Relaxed point defects in In2Se3 (I41/amd)

Each is one defect in a periodic cell, named by the atoms that it adds and removes. Nearby atoms may have rearranged, and its site needn't be the most stable one. Unless it was free, the lattice is the bulk crystal's, which may come from another functional.

Se in place of one In atom (In31Se49, charge +1), loosely relaxed in r2SCAN+rVV10:
80
Lattice="-8.0086 -8.0086 0 8.0086 -8.0086 0 -4.0043 -4.0043 16.9273" pbc="T T T"
Se -1.926 -14.015 0.028
In 0.006 -12.008 0.002
In -7.994 -8.005 0
In -0.019 -8.004 0.006
Se 1.928 -6.005 0.023
Se 1.954 -13.998 0.074
Se -1.95 -5.983 0.081
In -4.009 -9.98 1.54
In 4.007 -9.971 1.524
Se -0.021 -15.987 2.698
Se 0.005 -12.05 2.694
Se 0.026 -7.97 2.701
Se 0.005 -4.032 2.691
In -1.818 -14.001 2.782
In 1.789 -14.032 2.846
In 1.825 -5.984 2.776
Se -4 -12.187 2.925
Se -4 -7.781 2.944
Se 4.004 -7.791 2.93
In -1.779 -6.011 2.854
Se -3.998 -4.127 3.004
Se -2.192 -14.02 5.523
Se 2.191 -6.013 5.521
In -4.007 -11.819 5.641
In 4.003 -8.119 5.637
Se -5.823 -6.002 5.56
Se -2.185 -5.999 5.563
Se 4.003 -11.754 5.661
Se 2.113 -10.096 5.72
Se 5.892 -10.098 5.723
In -4.004 -8.201 5.653
Se -5.983 -10.013 5.773
Se -2.029 -10.015 5.776
In -0.008 -14.026 6.925
In 0.009 -6.016 6.927
Se -4.006 -11.974 8.408
Se 4.002 -11.934 8.392
Se -4.007 -8.085 8.409
Se 4.002 -8.116 8.384
Se -8.015 -11.951 8.503
Se 0.005 -11.952 8.499
In -10.004 -10.03 8.505
In -6.001 -10.029 8.461
In -2.011 -10.03 8.46
In 1.995 -10.03 8.506
Se -8.037 -8.111 8.473
Se 0.029 -8.112 8.47
In -4.006 -14.037 9.993
In -4.006 -6.042 10.002
Se -6.047 -10.011 11.141
Se -1.961 -10.01 11.137
Se -9.997 -10.03 11.17
Se 1.986 -10.033 11.172
In -8.007 -11.83 11.28
In -0.006 -11.833 11.273
In -8.024 -8.209 11.271
In 0.016 -8.206 11.267
Se -6.201 -14.028 11.382
Se -1.81 -14.03 11.383
Se 1.798 -14.021 11.37
Se -1.801 -6.013 11.37
Se -0.003 -15.829 13.992
Se -8.007 -12.207 13.998
Se -0.001 -12.209 13.991
Se -0.003 -7.817 13.986
In -5.82 -14.02 14.126
In -2.191 -14.01 14.125
In -5.822 -6.005 14.114
In -2.192 -6.004 14.111
Se -3.999 -15.979 14.242
Se -4.014 -12.048 14.242
Se -4.009 -7.968 14.234
Se -4.003 -4.039 14.234
In -8.004 -10.011 15.399
In 0.002 -10.01 15.385
Se -5.942 -14.013 16.9
Se -2.072 -14.002 16.898
In -4.005 -8.001 16.923
Se -5.938 -5.997 16.89
Se -2.067 -6.001 16.887

In in place of one Se atom (In33Se47, charge +1), relaxed in r2SCAN+rVV10:
80
Lattice="-8.0086 -8.0086 0 8.0086 -8.0086 0 -4.0043 -4.0043 16.9273" pbc="T T T"
Se -1.888 -14.007 0
In -7.981 -8.023 0.025
In -0.04 -7.997 0.011
Se 1.908 -6.01 0.038
In -0.062 -4.03 0.037
Se -1.953 -1.997 0.013
Se 1.951 -14.03 0.087
Se -1.99 -6.03 0.112
In 3.954 -10.001 1.537
In -4.014 -9.948 1.536
Se -0.004 -15.959 2.727
In -1.807 -13.97 2.716
Se 0.042 -12.044 2.688
Se 0.01 -7.996 2.712
Se -0.054 -4.083 2.72
In 1.837 -14.025 2.839
Se 4.017 -7.754 2.849
In 1.803 -6.004 2.784
Se -4.01 -12.167 2.895
In -1.833 -6.084 2.899
Se -4.018 -7.826 3.043
Se -4.031 -4.137 3.01
Se -2.226 -13.885 5.454
In 4.022 -11.359 5.544
Se 2.183 -5.865 5.507
In -4.024 -11.733 5.593
Se 1.919 -9.609 5.606
In 4.026 -7.959 5.563
Se -2.29 -5.967 5.614
Se 6.08 -9.737 5.71
Se -5.876 -6.15 5.677
Se -5.974 -9.988 5.84
Se -1.983 -10.016 5.84
In -3.974 -8.199 5.853
In -0.031 -5.988 6.819
In -0.138 -14.186 6.889
In 3.154 -12.576 7.832
In 1.857 -9.494 8.231
Se -3.929 -15.987 8.334
In -1.828 -17.795 8.354
Se -3.957 -12.03 8.436
Se 0.372 -12.048 8.352
In -5.99 -10.174 8.531
In -2.005 -10.065 8.496
Se -0.117 -3.956 8.455
Se -4.01 -8.269 8.608
Se -7.881 -8.045 8.64
Se -0.175 -7.917 8.576
In -4.03 -6.011 10.044
In -4.013 -14.044 10.082
Se 2.195 -10.094 10.835
Se -2.183 -18.157 10.98
In 0.3 -11.995 11.133
Se -1.71 -10.22 11.114
In -8.223 -11.966 11.227
Se -6.234 -10.166 11.21
Se -6.231 -14.088 11.399
Se -1.775 -14.076 11.369
In -8.202 -8.357 11.423
In 0.185 -8.342 11.364
Se -1.843 -6.159 11.447
Se 1.809 -14.2 11.517
Se 0.027 -12.211 13.949
Se -8.073 -12.262 13.99
Se 0.017 -7.886 14.017
Se -0.073 -15.891 14.066
In -5.843 -14.001 14.149
In -2.207 -13.941 14.085
Se -3.995 -15.937 14.225
Se -4.05 -12.015 14.232
In -5.855 -6.015 14.204
In -2.238 -6.044 14.151
Se -4.053 -8 14.294
Se -4.02 -4.058 14.261
In -8.017 -10.094 15.411
In -0.005 -10.079 15.425
In -3.944 -16.005 16.913
Se -5.938 -14.025 16.909
Se -2.075 -13.976 16.858
Se -2.092 -6.041 16.916

In in place of one Se atom (In33Se47, charge +3), loosely relaxed in r2SCAN+rVV10:
80
Lattice="-8.0086 -8.0086 0 8.0086 -8.0086 0 -4.0043 -4.0043 16.9273" pbc="T T T"
Se -1.947 -13.981 0.001
Se -1.887 -5.909 0.02
Se 1.888 -5.913 0.013
In -0.001 -3.918 0.267
In 4.038 -9.977 1.449
In -4.037 -10.019 1.474
Se -0.004 -15.98 2.637
Se 0.016 -12.038 2.67
Se 0.006 -7.958 2.681
In -1.805 -14.001 2.761
In 1.8 -14.022 2.765
In -1.813 -6.024 2.818
In 1.827 -6.009 2.797
Se -3.991 -4.184 2.833
Se -4.013 -12.19 2.9
Se -4.022 -7.794 2.856
Se 4.023 -7.815 2.897
Se -0.01 -4.032 2.887
Se -2.201 -13.986 5.5
In 4.019 -11.809 5.451
In -4.042 -8.184 5.54
Se 2.222 -6 5.531
In -4.012 -11.792 5.604
In 4.022 -8.167 5.612
Se -5.773 -5.969 5.561
Se -2.264 -5.98 5.606
Se -2.058 -9.936 5.745
Se -5.995 -9.958 5.751
Se 2.077 -10.048 5.806
Se 5.961 -10.041 5.814
In -0.015 -13.906 6.879
In 0.017 -5.896 6.877
In -1.853 -17.783 8.418
Se -4.004 -11.867 8.384
In -5.961 -9.907 8.406
In -2.056 -9.894 8.399
In 1.862 -9.777 8.407
Se 4.009 -8.053 8.39
Se -8.019 -11.868 8.496
Se 0.011 -11.86 8.483
Se -0.065 -7.953 8.498
Se -7.937 -7.948 8.506
Se -4.007 -7.956 8.649
In -3.994 -4.927 9.492
In -4.005 -13.946 9.943
Se 2.013 -10.044 11.049
Se -10.009 -10.038 11.056
Se -6.101 -9.981 11.123
Se -1.915 -9.964 11.115
In -8.151 -11.97 11.227
In 0.134 -11.955 11.212
Se 1.962 -14.053 11.296
In -8.067 -8.124 11.283
In 0.067 -8.128 11.274
Se -1.965 -6.061 11.299
Se -6.194 -13.975 11.363
Se -1.812 -13.972 11.357
In -4.016 -8.238 11.382
Se -8.003 -12.154 13.947
Se -0.007 -12.147 13.936
Se 0.003 -15.768 13.958
Se -4.008 -7.949 14.022
Se -0.006 -7.764 13.952
In -5.83 -5.921 14.019
In -2.179 -5.931 14.027
In -5.814 -13.966 14.125
In -2.205 -13.954 14.108
Se -4.003 -15.931 14.211
Se -4.015 -11.991 14.21
Se 4.009 -12 14.167
In -7.983 -9.953 15.366
In -0.018 -9.953 15.367
Se -5.884 -6 16.799
Se -2.121 -6.007 16.807
In -4.001 -19.952 16.861
Se -2.057 -17.983 16.925
In -4 -15.977 16.903
Se -5.945 -13.961 16.874
Se -2.068 -13.951 16.858
In -4.012 -11.956 16.906

In in place of one Se atom (In33Se47, charge +5), relaxed in r2SCAN+rVV10:
80
Lattice="-8.0086 -8.0086 0 8.0086 -8.0086 0 -4.0043 -4.0043 16.9273" pbc="T T T"
In -7.999 -8.005 0.25
In -0.003 -3.957 0.267
In -4.039 -10.026 1.447
In 4.043 -9.964 1.42
Se 0.019 -12.013 2.641
Se 0.016 -7.962 2.654
In 1.804 -13.976 2.795
In -1.819 -13.938 2.785
Se -4.029 -7.782 2.786
Se 4.038 -7.797 2.842
In -1.795 -6.031 2.806
In 1.83 -6.007 2.78
Se -3.974 -4.192 2.76
Se -0.009 -15.952 2.863
Se -4.03 -12.177 2.891
Se -0.003 -4.029 2.874
In 4.011 -11.838 5.371
In -4.024 -8.239 5.416
Se -2.225 -13.991 5.511
In 4.013 -8.193 5.522
Se 2.224 -6.016 5.512
In -4.023 -11.806 5.616
Se -5.747 -5.987 5.571
Se -2.267 -6.014 5.572
Se 2.054 -10.067 5.672
Se -5.999 -9.967 5.724
Se -2.046 -9.968 5.714
Se -2.045 -2.062 5.689
In -0.013 -13.906 6.844
In 0.01 -5.911 6.84
In 1.788 -9.786 8.244
In -1.793 -17.793 8.259
Se 4.003 -8.155 8.314
Se -7.972 -11.853 8.443
Se -4.016 -11.912 8.408
Se -0.046 -11.843 8.445
In -5.904 -9.887 8.379
In -2.122 -9.894 8.37
Se -0.09 -7.956 8.524
Se -7.927 -7.946 8.532
Se -4.009 -7.979 8.663
In -4.005 -14.055 9.841
Se -10.033 -10.143 10.936
Se 2.03 -10.134 10.929
Se -6.182 -9.943 11.125
Se -1.831 -9.946 11.119
Se 2.079 -13.913 11.24
In -8.057 -12.026 11.151
In 0.06 -12.017 11.154
Se -2.077 -5.91 11.244
In -0.084 -16.086 11.29
Se -6.156 -14.023 11.348
Se -1.85 -14.017 11.345
In -4 -8.202 11.303
In 0.069 -8.07 11.276
In 4.002 -11.916 11.573
Se -8.005 -12.178 13.896
Se -0.003 -12.171 13.894
Se -4.008 -7.936 13.934
Se 0.032 -7.803 13.946
Se -0.032 -15.81 13.954
In -5.893 -5.98 14
In -2.116 -5.984 14.004
In -5.802 -13.968 14.142
In -2.214 -13.958 14.128
Se -4.003 -15.944 14.186
Se -4.012 -11.996 14.187
Se -4.003 -4.012 14.161
In -7.996 -10.02 15.368
In 0.003 -10.013 15.37
Se -2.067 -13.977 16.844
Se -5.84 -5.989 16.76
Se -2.161 -6.003 16.766
Se -5.904 -18.053 16.924
Se -2.097 -18.057 16.917
In -3.994 -16.015 16.875
Se -5.94 -13.994 16.86
In -4.007 -11.963 16.888
Se -5.891 -9.924 16.916
Se -2.109 -9.923 16.909

In in place of one Se atom (In33Se47, charge -1), relaxed in r2SCAN+rVV10:
80
Lattice="-8.0086 -8.0086 0 8.0086 -8.0086 0 -4.0043 -4.0043 16.9273" pbc="T T T"
In 0.026 -12.183 0.007
In 7.802 -8.191 0.03
Se 1.977 -10.185 0.131
Se -1.899 -10.105 0.052
In 0.149 -8.178 0.134
Se -6.193 -6.266 0.079
Se -1.85 -6.262 0.11
Se 1.966 -6.073 0.129
Se 6.011 -6.084 0.085
Se 1.856 -2.104 0.053
In -4.022 -10.028 1.536
In 4.001 -10.057 1.744
Se -0.126 -16.091 2.743
Se -0.01 -12.131 2.716
Se -0.058 -4.055 2.698
In 1.736 -14.147 2.792
In -1.847 -14.042 2.826
Se 0.06 -8.014 2.837
In -1.793 -6.078 2.823
In 1.78 -5.959 2.878
Se -4.038 -4.322 2.941
Se -4.017 -12.202 2.959
Se -4.022 -7.855 2.964
Se 3.973 -7.802 2.989
Se -5.836 -6.002 5.536
Se -2.216 -13.976 5.569
In 3.97 -11.829 5.605
Se -2.202 -5.992 5.565
Se 2.205 -5.955 5.587
In -3.974 -11.786 5.653
Se 5.947 -10.026 5.742
In -3.994 -8.19 5.67
In 4.002 -8.19 5.663
Se -5.96 -10.004 5.776
Se -2.002 -9.98 5.781
Se 2.013 -9.989 5.769
In -0.006 -13.848 6.912
In -0.007 -5.904 6.928
Se -8.029 -8.081 8.263
Se -3.996 -11.875 8.437
Se 3.994 -11.897 8.383
In 1.978 -9.942 8.447
Se -4.009 -8.059 8.408
Se 4.012 -8.053 8.402
In -2.03 -2.029 8.442
In -5.997 -10.018 8.469
In -1.975 -9.936 8.463
Se 0.009 -7.977 8.491
Se -8.012 -11.895 8.594
Se -0.005 -11.867 8.578
In -3.899 -5.965 9.925
In -4.032 -13.982 9.959
In -0.032 -15.975 10.877
Se 1.821 -13.897 11.124
Se 2.003 -9.854 11.122
Se -1.959 -9.847 11.141
Se -1.946 -17.844 11.165
Se -6.11 -9.809 11.186
In 0.029 -8.021 11.244
Se -1.789 -13.899 11.26
Se -6.164 -13.873 11.434
In -8.024 -11.679 11.428
In 0.018 -11.604 11.412
Se -1.799 -5.88 11.433
In -5.562 -6.263 13.721
In -2.273 -14.194 13.957
Se 0.09 -12.015 13.998
Se 0.045 -7.719 13.999
Se -7.978 -12.148 14.1
In -5.819 -13.992 14.228
Se -3.718 -8.149 14.23
Se -4.021 -4.191 14.248
Se -4.168 -16.095 14.254
Se -3.906 -12.16 14.324
In -2.086 -6.015 14.256
In 0.117 -15.301 14.658
In -0.044 -9.917 15.373
In -8.017 -9.9 15.534
In -4.08 -8.187 16.906
Se -6.135 -6.226 16.9

In in place of one Se atom (In33Se47, charge -3), relaxed in r2SCAN+rVV10:
80
Lattice="-8.0086 -8.0086 0 8.0086 -8.0086 0 -4.0043 -4.0043 16.9273" pbc="T T T"
Se 1.921 -6.144 0.021
Se 1.97 -14.012 0.106
Se 6.09 -6.182 0.123
In 0.142 -0.239 0.188
In 4.002 -9.973 1.507
In -3.82 -10.118 1.607
Se -0.17 -11.682 2.625
Se -0.081 -4.079 2.64
Se -0.04 -8.002 2.7
In -1.901 -6.084 2.691
In 1.783 -6.027 2.774
In 1.723 -13.511 2.864
Se -3.968 -12.349 2.929
Se -4.206 -7.871 2.853
Se 3.982 -7.837 2.933
In -1.529 -14.117 3.001
Se -3.959 -4.124 2.962
In -7.372 -8.349 3.089
In -4.105 -11.755 5.539
Se -2.235 -5.984 5.488
Se 2.134 -5.98 5.527
In 4.011 -8.161 5.626
In -4.061 -8.127 5.577
In 4.025 -11.786 5.689
Se -2.114 -9.958 5.722
Se -6.101 -9.899 5.677
Se -5.847 -5.916 5.664
Se -2.281 -13.943 5.755
Se 2.036 -9.976 5.768
Se 5.989 -9.969 5.786
In -0.055 -5.978 6.918
In -0.031 -13.967 7.018
Se -4.123 -11.892 8.319
Se 3.989 -11.878 8.432
In -6.067 -9.955 8.44
In -2.101 -10.001 8.432
Se 3.949 -8.056 8.417
Se -4.049 -8.03 8.37
In -2.048 -17.96 8.498
Se -8.068 -11.911 8.492
Se -0.069 -11.879 8.539
In 1.954 -9.979 8.457
Se -0.069 -8.07 8.465
Se -8.047 -8.048 8.557
In -3.968 -13.935 9.935
In -3.997 -5.976 9.965
Se -6.054 -10.007 11.146
Se -2.047 -10 11.137
Se 1.923 -9.995 11.144
Se -9.989 -9.992 11.188
In -0.064 -8.19 11.232
Se -6.195 -14.007 11.282
In -8.026 -11.82 11.28
In -0.057 -11.798 11.323
In -7.998 -8.182 11.321
Se -1.802 -14.002 11.377
Se 1.836 -13.972 11.361
Se -1.821 -5.991 11.37
Se 0.036 -7.813 13.903
Se 0.087 -15.766 13.974
In -5.748 -14.026 13.973
Se -7.939 -12.205 13.973
Se 0.036 -12.175 14.016
In -2.119 -14.037 14.149
In -5.738 -5.931 14.098
Se -3.955 -16.019 14.172
Se -3.932 -12.069 14.187
Se -3.968 -7.982 14.179
In -2.098 -6.027 14.167
Se -3.88 -4.058 14.358
In -8.113 -9.971 15.348
In 0.078 -9.945 15.439
Se -5.934 -14.079 16.74
Se -5.987 -6.174 16.833
In -4.115 -16.18 16.873
Se -2.082 -14.109 16.881
In -3.999 -12.14 16.915
Se -5.942 -10.122 16.88
In -3.995 -8.134 16.86
Se -1.849 -6.341 16.86

In in place of one Se atom (In33Se47, charge +2, atomic moments summing to 0.7 μB), relaxed in r2SCAN+rVV10:
80
Lattice="-8.0086 -8.0086 0 8.0086 -8.0086 0 -4.0043 -4.0043 16.9273" pbc="T T T"
Se -1.934 -13.974 0.008
Se 1.941 -13.975 0.013
Se -1.919 -5.941 0.021
Se 1.908 -5.942 0.007
In -0.002 -3.943 0.144
In -4.025 -9.978 1.498
In 4.018 -9.964 1.452
Se -0.007 -15.956 2.657
Se 0.021 -12.023 2.679
Se 0.01 -7.954 2.677
In -1.805 -13.97 2.765
In 1.814 -14.008 2.779
In -1.822 -6.024 2.803
In 1.817 -5.984 2.782
Se -3.995 -4.165 2.839
Se -0.024 -4.029 2.798
Se -4.014 -12.176 2.891
Se -4.017 -7.796 2.93
Se 4.017 -7.799 2.889
Se -2.203 -13.996 5.495
In 4.016 -11.824 5.473
Se 2.217 -6.003 5.509
In -4.015 -11.805 5.605
In 4.025 -8.183 5.578
Se -5.777 -5.966 5.559
Se -2.244 -5.972 5.583
Se -2.038 -9.988 5.736
In -4.028 -8.2 5.665
Se 2.076 -10.051 5.804
Se 5.96 -10.053 5.814
Se -6.002 -9.997 5.752
In -0.018 -13.882 6.864
In 0.021 -5.866 6.859
In -1.855 -17.75 8.418
Se -4.002 -11.902 8.396
In -5.965 -9.953 8.413
In -2.038 -9.941 8.393
In 1.872 -9.743 8.406
Se 4.013 -8.03 8.358
Se -8.041 -11.866 8.497
Se 0.042 -11.858 8.484
Se -4.003 -7.988 8.534
Se -7.919 -7.939 8.489
Se -0.076 -7.943 8.473
In -4.002 -5.056 9.387
In -4.005 -13.979 9.978
Se 2.048 -9.98 11.042
Se -2.035 -17.987 11.052
Se -6.116 -10.002 11.132
Se -1.887 -9.995 11.11
In -8.192 -11.933 11.239
In 0.187 -11.925 11.226
Se -1.797 -13.971 11.35
In -8.059 -8.115 11.273
In 0.061 -8.114 11.255
Se -1.975 -6.052 11.306
Se -6.034 -6.043 11.31
Se -6.207 -13.973 11.357
In -4.001 -8.237 11.427
Se 0.002 -15.777 13.962
Se -8.019 -12.154 13.96
Se -0.002 -12.144 13.951
Se -0.014 -7.773 13.95
In -5.829 -13.974 14.11
In -2.202 -13.968 14.088
In -5.838 -5.908 14.052
In -2.179 -5.928 14.053
Se -4.012 -15.931 14.21
Se -4.018 -12.006 14.203
Se 4.009 -11.991 14.189
Se -4.019 -7.927 14.164
In -8.003 -9.96 15.374
In -0.004 -9.956 15.376
Se -2.076 -13.955 16.842
Se -5.904 -5.986 16.823
Se -2.097 -5.985 16.833
In -3.998 -19.965 16.883
In -4 -15.972 16.907
Se -5.945 -13.968 16.868
In -4.02 -11.961 16.9
